Relaxed surfaces of LiGa2Ge2 (I-42d)

Miller indices refer to the conventional cell with roughly a = 5.8 Å, c = 11.7 Å. A slab's termination, or an adsorbate's site, needn't be the most stable one. Unless it was free, the lattice is the bulk crystal's, which may come from another functional.

A (112) slab (32 Ga, 32 Ge and 16 Li atoms), relaxed in r2SCAN with the first 32 atoms held:
80
Lattice="8.2456 0 0 0 14.2595 0 0 0 27.5145" pbc="T T F"
Ga 4.123 0.052 12.047
Ga 6.184 3.617 12.047
Ga 4.123 7.182 12.047
Ga 6.184 10.747 12.047
Ga 2.061 3.535 12.104
Ga 0 7.1 12.104
Ga 2.061 10.665 12.104
Ga 0 14.23 12.104
Ge 8.167 2.344 12.852
Ge 2.14 5.909 12.852
Ge 8.167 9.474 12.852
Ge 2.14 13.039 12.852
Ge 4.202 2.435 12.981
Ge 6.105 6 12.981
Ge 4.202 9.565 12.981
Ge 6.105 13.13 12.981
Li 2.061 1.203 13.757
Li 0 4.768 13.757
Li 2.061 8.333 13.757
Li 0 11.898 13.757
Ga 0 2.436 15.41
Ga 2.061 6.001 15.41
Ga 0 9.566 15.41
Ga 2.061 13.131 15.41
Ga 4.123 2.355 15.468
Ga 6.184 5.919 15.468
Ga 4.123 9.484 15.468
Ga 6.184 13.049 15.468
Ge 6.263 1.163 16.216
Ge 4.044 4.728 16.216
Ge 6.263 8.293 16.216
Ge 4.044 11.858 16.216
Li 0.06 2.436 7.992
Li 2.064 13.069 7.997
Ga 6.162 1.185 8.92
Ga 4.121 4.77 8.894
Ga 6.199 8.285 8.927
Ga 4.175 11.83 8.996
Ga 0.049 4.858 9.131
Ga 2.044 8.316 9.052
Ga 0.003 11.835 9.109
Ga 2.076 1.228 9.221
Ge 6.217 3.585 9.282
Ge 4.109 7.129 9.324
Ge 4.124 14.235 9.345
Ge 0.004 0 9.372
Ge 2.075 3.615 9.44
Ge 6.22 10.647 9.391
Ge 2.078 10.697 9.415
Ge 0.008 7.199 9.482
Li 4.182 2.416 10.518
Li 6.163 5.977 10.519
Li 4.152 9.486 10.524
Li 6.18 13.07 10.525
Ge 0.058 4.817 16.308
Ge 0.087 11.943 16.308
Ge 2.044 1.219 16.377
Ge 2.019 8.36 16.369
Li 4.187 7.089 16.897
Li 6.224 10.703 17
Li 4.25 14.253 17.172
Li 6.13 3.58 17.252
Ga 3.12 5.205 18.599
Ga 0.65 9.12 18.65
Ga 0.503 2.032 18.705
Ge 0.649 4.467 18.727
Ge 6.573 0.946 18.762
Ge 6.718 7.962 18.767
Ge 0.45 11.554 18.787
Ge 4.551 11.596 18.824
Ge 2.708 7.783 18.863
Ge 2.575 0.95 18.966
Ga 2.503 12.784 18.97
Ga 6.652 12.795 19.014
Ga 4.676 9.185 19.06
Ga 6.626 5.548 19.233
Ga 4.587 2.258 19.459
Li 0.738 6.713 20.044
Li 6.937 3.173 20.397
Ge 4.709 4.51 20.413

A (112) slab (16 Ga, 16 Ge and 8 Li atoms), relaxed in r2SCAN with the first 20 atoms held:
40
Lattice="7.1297 0 0 0 8.2456 0 0 0 25.8616" pbc="T T F"
Ga 7.078 4.123 10.394
Ga 3.513 6.184 10.394
Ga 0.03 0 10.451
Ga 3.594 2.061 10.451
Ge 1.221 2.14 11.199
Ge 4.786 8.167 11.199
Ge 4.694 4.202 11.328
Ge 1.13 6.105 11.328
Li 2.362 0 12.104
Li 5.926 2.061 12.104
Ga 4.694 0 13.757
Ga 1.129 2.061 13.757
Ga 4.775 4.123 13.815
Ga 1.21 6.184 13.815
Ge 2.402 4.044 14.563
Ge 5.967 6.263 14.563
Ge 2.31 0.079 14.691
Ge 5.875 1.982 14.691
Li 7.107 4.123 15.468
Li 3.542 6.184 15.468
Ga 2.368 4.087 7.411
Ga 5.933 6.22 7.411
Ga 2.362 0.035 7.511
Ga 5.927 2.027 7.511
Ge 7.117 4.107 7.742
Ge 3.552 6.2 7.742
Ge 7.12 0.015 7.848
Ge 3.555 2.047 7.848
Li 4.738 4.142 8.831
Li 1.173 6.165 8.831
Ga 5.775 2.225 17.199
Ga 2.136 4.229 17.196
Ga 5.7 6.078 17.196
Ga 2.211 8.082 17.199
Ge 3.326 2.082 17.314
Ge 6.891 8.226 17.314
Ge 6.951 4.218 18.166
Ge 3.386 6.089 18.166
Li 4.575 0.033 18.626
Li 1.01 2.029 18.626

A (001) slab (12 Ga, 12 Ge and 6 Li atoms), relaxed in r2SCAN with the first 15 atoms held:
30
Lattice="5.8306 0 0 0 5.8306 0 0 0 30.1062" pbc="T T F"
Ge 4.373 1.569 11.443
Ge 1.458 4.261 11.443
Ga 2.915 0 12.847
Li 0 0 12.897
Ga 0 2.915 12.947
Ge 1.569 1.458 14.351
Ge 4.261 4.373 14.351
Ga 0 0 15.755
Li 0 2.915 15.805
Ga 2.915 2.915 15.855
Ge 4.373 1.346 17.259
Ge 1.458 4.485 17.259
Ga 0 2.915 18.664
Li 2.915 2.915 18.714
Ga 2.915 0 18.764
Ga 2.393 5.358 7.298
Ga 0.659 3.618 7.552
Li 4.446 1.53 8.127
Ge 1.416 1.467 8.428
Ge 4.346 4.378 8.414
Ga 2.892 2.927 9.932
Ga 0.002 5.801 9.984
Li 2.898 0.006 10.086
Ge 4.469 4.43 20.075
Ge 1.339 1.572 20.423
Ga 3.564 2.68 21.545
Ga 0.373 5.209 21.56
Li 3.15 5.689 21.956
Ge 5.521 1.516 22.571
Ge 1.453 3.234 22.647

A (101) slab (24 Ga, 24 Ge and 12 Li atoms), relaxed in r2SCAN:
60
Lattice="5.8306 0 0 0 13.013 0 0 0 29.6976" pbc="T T F"
Ge 3.927 11.501 7.034
Li 0.033 9.302 7.348
Li 4.256 1.085 7.671
Ge 4.525 7.183 7.858
Ga 3.201 9.273 8.076
Ga 5.571 11.682 8.945
Ge 2.381 12.248 8.903
Ga 3.238 5.527 9.102
Ge 4.298 3.186 9.42
Ge 1.35 9.768 9.635
Ga 0.233 1.287 9.842
Ga 5.535 7.744 10.121
Ga 2.846 1.404 10.411
Ge 1.352 5.868 10.685
Ge 4.287 12.414 11.034
Ga 5.673 3.939 11.511
Li 2.805 3.879 11.601
Li 5.698 10.349 11.647
Ga 2.765 10.355 11.668
Ge 4.171 8.398 12.172
Ge 1.194 1.959 12.321
Ga 2.782 6.426 12.761
Li 5.748 6.49 12.778
Li 2.788 0.028 13.043
Ga 5.745 12.979 13.098
Ge 4.266 4.528 13.572
Ge 1.342 10.989 13.684
Ga 5.688 9.013 14.111
Ga 2.893 2.605 14.284
Ge 1.421 7.124 14.735
Ge 4.337 0.652 14.963
Ga 5.808 5.171 15.414
Ga 2.773 11.776 15.587
Ge 4.257 9.8 16.014
Ge 1.351 3.248 16.126
Ga 2.83 7.809 16.6
Li 5.703 7.748 16.654
Li 2.832 1.286 16.92
Ga 5.697 1.35 16.937
Ge 4.109 5.817 17.377
Ge 1.256 12.39 17.526
Ga 5.68 10.434 18.03
Li 5.72 3.897 18.097
Li 2.782 10.44 18.051
Ga 2.758 3.837 18.186
Ge 1.372 8.374 18.663
Ge 4.268 1.908 19.013
Ga 5.761 6.372 19.287
Ga 2.619 0.032 19.577
Ga 3.148 6.489 19.855
Ge 4.265 11.021 20.063
Ge 1.383 4.59 20.278
Ga 0.323 2.249 20.596
Ge 5.297 8.541 20.794
Ga 2.656 9.107 20.753
Ga 0.286 11.516 21.622
Ge 1.61 0.593 21.84
Li 1.341 6.69 22.027
Li 2.948 11.486 22.349
Ge 1.011 9.288 22.664
